Relaxed structures: Pm-3m FeCo(110) on P42/mnm GeO2(110)

3 cells of FeCo(110) on 2 of GeO2(110), with [001] along [001]; the film is strained by +3.7% and +1.7% in the plane and −3.0% along its normal. The learned potential PET-MAD placed the film on the substrate, for up to three pairs of terminations. DFT then relaxed up to 6 Å on each side of the interface, with the rest of the substrate held and the rest of the film rigid, and the same atoms of each slab alone.

The strained slab of Pm-3m FeCo(110) alone (18 Co and 18 Fe atoms), relaxed in r2SCAN+rVV10:
36
Lattice="2.8753 0 0 0 12.4438 0 0 0 23.04" pbc="T T F"
Fe 1.431 0.007 6.596
Fe 1.431 4.155 6.596
Fe 1.431 8.303 6.596
Co 2.869 2.082 6.677
Co 2.869 6.229 6.677
Co 2.869 10.377 6.677
Fe 1.431 2.083 8.536
Fe 1.431 6.231 8.536
Fe 1.431 10.379 8.536
Co 2.869 0.009 8.561
Co 2.869 4.157 8.561
Co 2.869 8.305 8.561
Fe 1.431 0.005 10.522
Co 2.869 2.079 10.53
Fe 1.431 4.153 10.522
Co 2.869 6.227 10.53
Fe 1.431 8.301 10.522
Co 2.869 10.375 10.53
Co 2.869 0.007 12.49
Fe 1.431 2.081 12.49
Co 2.869 4.154 12.49
Fe 1.431 6.229 12.49
Co 2.869 8.303 12.49
Fe 1.431 10.377 12.49
Fe 1.431 0.007 14.431
Co 2.869 2.081 14.431
Fe 1.431 4.154 14.431
Co 2.869 6.229 14.431
Fe 1.431 8.303 14.431
Co 2.869 10.377 14.431
Co 2.869 0.007 16.371
Fe 1.431 2.081 16.371
Co 2.869 4.154 16.371
Fe 1.431 6.229 16.371
Co 2.869 8.303 16.371
Fe 1.431 10.377 16.371
